Relaxed surfaces of Cd2BeZnAs8 (P1)

Miller indices refer to the conventional cell with roughly a = 9.8 Å, b = 5.5 Å, c = 5.3 Å, alpha = 90.0°, beta = 90.0°, gamma = 90.0°. A slab's termination, or an adsorbate's site, needn't be the most stable one. Unless it was free, the lattice is the bulk crystal's, which may come from another functional.

A (100) slab (16 As, 2 Be, 4 Cd and 2 Zn atoms), relaxed in r2SCAN+rVV10 with the first 12 atoms held:
24
Lattice="5.4374 0 0 0.0036 5.3982 0 0 0 31.9296" pbc="T T F"
Cd 3.392 1.495 11.977
As 5.228 3.361 12.095
As 1.492 2.449 13.516
As 4.216 5.008 13.588
As 0.554 0.614 14.834
Zn 2.275 4.254 14.976
Cd 4.84 1.567 16.953
As 3.024 3.43 17.151
As 1.267 2.575 18.536
As 4.068 5.075 18.608
As 2.161 0.605 19.786
Be 0.534 4.34 19.826
As 2.772 3.369 7.195
Cd 4.574 1.553 7.577
As 1.292 2.343 8.78
As 3.984 4.749 8.819
As 2.125 0.334 10.027
Be 0.491 4.075 10.058
Cd 3.434 1.764 21.741
As 5.271 3.625 21.863
As 1.487 2.638 23.286
As 4.313 5.314 23.369
Zn 2.123 4.759 24.265
As 0.429 1.015 24.826

A (100) slab (16 As, 2 Be, 4 Cd and 2 Zn atoms), relaxed in r2SCAN+rVV10 with the first 12 atoms held:
24
Lattice="5.4374 0 0 0.0036 5.3982 0 0 0 31.9923" pbc="T T F"
Cd 4.795 1.314 12.166
As 2.979 3.177 12.364
As 1.222 2.322 13.749
As 4.023 4.823 13.82
As 2.116 0.352 14.999
Be 0.489 4.087 15.039
Cd 3.392 1.495 16.953
As 5.228 3.361 17.071
As 1.492 2.449 18.492
As 4.216 5.008 18.564
As 0.554 0.614 19.81
Zn 2.275 4.254 19.952
As 5.391 3.295 7.157
Cd 3.572 1.488 7.536
As 1.388 2.196 8.723
As 4.185 4.687 8.768
As 0.481 0.336 10.046
Zn 2.214 3.985 10.187
Cd 4.853 1.578 21.939
As 3.048 3.456 22.129
As 1.317 2.55 23.497
As 4.026 5.124 23.628
Be 0.695 4.568 24.306
As 2.242 0.703 24.965

A (110) slab (24 As, 3 Be, 6 Cd and 3 Zn atoms), relaxed in r2SCAN+rVV10 with the first 12 atoms held:
36
Lattice="5.3982 0 0 0.2491 11.1537 0 0 0 28.1887" pbc="T T F"
Zn 1.396 4.099 11.95
As 3.075 0.496 12.79
Be 1.56 10.165 12.771
As 0.64 6.252 12.978
As 2.286 8.048 13.142
As 2.219 2.557 13.657
As 5.294 10.988 14.177
As 5.033 6.021 15.137
Cd 4.081 3.609 15.153
As 0.573 1.786 15.275
As 3.197 7.628 15.319
Cd 4.15 9.894 16.239
As 3.503 8.953 7.872
As 0.378 3.88 8.014
Zn 1.415 1.758 8.171
As 2.381 5.333 8.199
Be 1.873 7.485 8.595
As 2.667 10.926 8.971
As 5.367 8.366 9.492
As 5.031 3.485 10.3
Cd 4.187 1.041 10.46
As 3.116 5.017 10.456
As 0.898 10.327 10.547
Cd 4.131 7.222 11.479
Zn 1.385 6.762 16.724
Be 1.378 1.588 17.482
As 3.071 3.136 17.528
As 0.562 8.857 17.815
As 2.284 10.617 17.978
As 2.214 5.189 18.422
As 5.188 2.609 18.779
Cd 4.335 6.258 19.537
As 0.687 4.349 20.144
As 5.087 8.681 20.055
Cd 4.061 0.89 20.196
As 2.943 9.96 20.253

A (111) slab (24 As, 3 Be, 6 Cd and 3 Zn atoms), relaxed in r2SCAN+rVV10 with the first 12 atoms held:
36
Lattice="7.6646 0 0 -3.6501 10.5425 0 0 0 23.4728" pbc="T T F"
Zn 0.751 7.825 10.737
As -1.076 6.197 10.862
As 2.66 6.225 10.984
As 5.554 2.234 11.329
Be 3.226 2.259 11.374
Cd -3.181 9.699 11.376
As 4.63 7.176 11.954
Cd -0.399 4.012 12.148
As 2.218 4.133 12.163
As 2.503 0.397 12.526
As 0.702 9.419 12.587
As 6.253 0.389 12.736
As 2.632 7.727 6.911
As -1.066 7.532 7.158
As 1.734 3.658 7.778
Zn 4.597 8.801 7.751
Cd 4.301 0.428 8.338
Cd 3.302 5.649 8.444
As 0.844 8.43 8.35
Be -0.316 3.854 8.464
As -1.657 5.628 8.576
As 0.538 0.34 9.04
As 6.368 1.897 8.993
As 2.376 1.909 9.258
Zn 4.696 6.194 14.287
As 2.716 4.762 14.448
As -1.088 4.627 14.613
As 1.741 0.858 14.842
Be 7.05 0.981 14.866
Cd 0.591 8.092 14.881
Cd 3.754 2.42 15.358
As 2.742 9.512 15.619
As 0.823 5.607 15.695
As 4.509 8.132 15.89
As 6.196 2.695 16.04
As -1.253 9.51 16.184

A (201) slab (24 As, 3 Be, 6 Cd and 3 Zn atoms), relaxed in r2SCAN+rVV10 with the first 12 atoms held:
36
Lattice="5.4374 0 0 0.0521 14.7448 0 0 0 23.3017" pbc="T T F"
As 5.231 8.836 10.765
As 4.22 11.058 10.793
As 2.979 1.535 10.933
As 4.023 3.733 10.935
As 0.561 12.636 11.062
As 2.119 5.208 11.204
Cd 3.396 7.359 11.912
Cd 4.795 0.008 12.019
Be 0.489 3.988 12.335
Zn 2.279 11.412 12.332
As 1.496 9.093 12.433
As 1.222 1.812 12.537
As 5.275 12.945 7.082
As 4.066 0.326 7.238
As 2.859 5.628 7.234
As 3.978 7.725 7.668
As 0.195 1.863 7.773
As 2.293 9.193 7.981
Cd 3.478 11.5 8.301
Cd 4.632 4.153 8.399
Zn 2.028 0.719 8.811
Be 0.602 7.972 8.787
As 1.461 13.108 8.829
As 1.211 5.788 8.957
As 4.268 6.953 14.329
As 5.25 4.712 14.386
As 2.961 12.176 14.549
As 4.016 14.364 14.465
As 0.575 8.567 14.668
As 2.122 1.162 14.78
Cd 3.046 3.618 15.274
Cd 5.149 10.988 15.33
Be 0.62 14.347 15.409
Zn 2.155 6.86 15.542
As 1.133 4.908 16.443
As 1.439 12.583 16.396
